Relaxed structures: R-3m Y2C(0001) on P63/m Nb3Te4(11-20)

6 cells of Y2C(0001) on 1 of Nb3Te4(11-20), with [1-210] along [0001]; the film is strained by +1.1% and −0.7% in the plane and +0.1% along its normal. The learned potential PET-MAD placed the film on the substrate, for up to three pairs of terminations. DFT then relaxed up to 6 Å on each side of the interface, with the rest of the substrate held and the rest of the film rigid, and the same atoms of each slab alone.

The interface (12 C, 18 Nb, 24 Te and 24 Y atoms), relaxed in r2SCAN+rVV10:
78
Lattice="3.6482 0 0 0 18.6229 0 0 0 40.32" pbc="T T F"
Te 0.914 3.087 6.811
Nb 2.739 1.362 8.072
Te 0.914 12.876 8.248
Te 0.915 17.906 8.303
Nb 2.736 4.373 8.805
Te 0.913 6.474 9.093
Nb 0.912 15.296 9.505
Nb 2.738 13.258 10.325
Te 2.736 9.895 10.367
Te 2.733 2.257 10.62
Nb 0.91 4.418 11.014
Te 2.736 15.823 11.493
Nb 0.912 8.352 11.799
Te 2.737 6.181 12.45
Te 0.915 12.452 12.462
Nb 2.736 10.254 13.15
Te 0.912 3.138 13.601
Nb 2.736 14.073 14.021
Te 0.912 8.71 14.582
Te 0.912 16.086 14.642
Nb 0.912 5.705 14.688
Nb 2.736 3.607 15.654
Te 2.736 11.848 15.7
Te 2.736 0.601 15.76
Nb 0.912 13.861 16.321
Te 2.736 6.173 16.741
Nb 0.912 17.68 17.192
Te 0.908 3.098 17.844
Te 2.735 15.498 17.925
Nb 2.731 0.983 18.495
Nb 2.73 4.783 19.263
Te 0.908 12.5 19.456
Te 0.906 6.93 19.761
Te 0.906 18.145 19.948
Nb 0.909 15.162 20.242
Te 2.725 2.61 21.275
Nb 0.9 4.722 21.427
Nb 2.732 13.257 21.434
Nb 0.898 8.264 22.21
Te 2.733 16.004 22.189
Te 2.722 10.417 22.274
Te 2.722 6.237 22.902
Y 0.889 17.668 24.479
Y 2.715 2.457 24.575
Y 0.891 11.493 24.781
Y 2.709 14.509 24.76
Y 2.717 8.469 24.989
Y 0.894 5.504 25.124
C 2.713 0.193 25.692
C 0.887 15.719 25.942
C 0.89 3.278 26.045
C 2.714 12.583 26.157
C 0.891 9.556 26.316
C 2.716 6.409 26.519
Y 0.889 1.154 27.163
Y 2.712 16.771 27.242
Y 0.888 13.642 27.45
Y 2.715 4.232 27.568
Y 2.715 10.587 27.564
Y 0.891 7.508 27.715
Y 2.71 0.2 30.835
Y 0.886 3.303 30.835
Y 2.71 6.407 30.835
Y 0.886 9.511 30.835
Y 2.71 12.615 30.835
Y 0.886 15.719 30.835
C 0.882 1.234 32.221
C 2.706 4.338 32.221
C 0.882 7.442 32.221
C 2.706 10.546 32.221
C 0.882 13.649 32.221
C 2.706 16.753 32.221
Y 2.709 2.267 33.51
Y 0.885 5.37 33.51
Y 2.709 8.474 33.51
Y 0.885 11.578 33.51
Y 2.709 14.682 33.51
Y 0.885 17.786 33.51

The strained slab of R-3m Y2C(0001) alone (12 C and 24 Y atoms), relaxed in r2SCAN+rVV10:
36
Lattice="3.6482 0 0 0 18.6229 0 0 0 22.4" pbc="T T F"
Y 2.665 2.271 6.915
Y 0.841 5.375 6.915
Y 2.665 8.479 6.915
Y 0.841 11.582 6.915
Y 2.665 14.686 6.915
Y 0.841 17.79 6.915
C 2.665 0.2 8.126
C 0.841 3.304 8.126
C 2.665 6.408 8.126
C 0.841 9.512 8.126
C 2.665 12.615 8.126
C 0.841 15.719 8.126
Y 0.841 1.237 9.582
Y 2.665 4.341 9.582
Y 0.841 7.444 9.582
Y 2.665 10.548 9.582
Y 0.841 13.652 9.582
Y 2.665 16.756 9.582
Y 2.67 0.221 12.885
Y 0.846 3.325 12.885
Y 2.67 6.429 12.885
Y 0.846 9.533 12.885
Y 2.67 12.636 12.885
Y 0.846 15.74 12.885
C 0.842 1.256 14.271
C 2.666 4.359 14.271
C 0.842 7.463 14.271
C 2.666 10.567 14.271
C 0.842 13.671 14.271
C 2.666 16.775 14.271
Y 2.669 2.288 15.56
Y 0.844 5.392 15.56
Y 2.669 8.496 15.56
Y 0.844 11.6 15.56
Y 2.669 14.703 15.56
Y 0.844 17.807 15.56
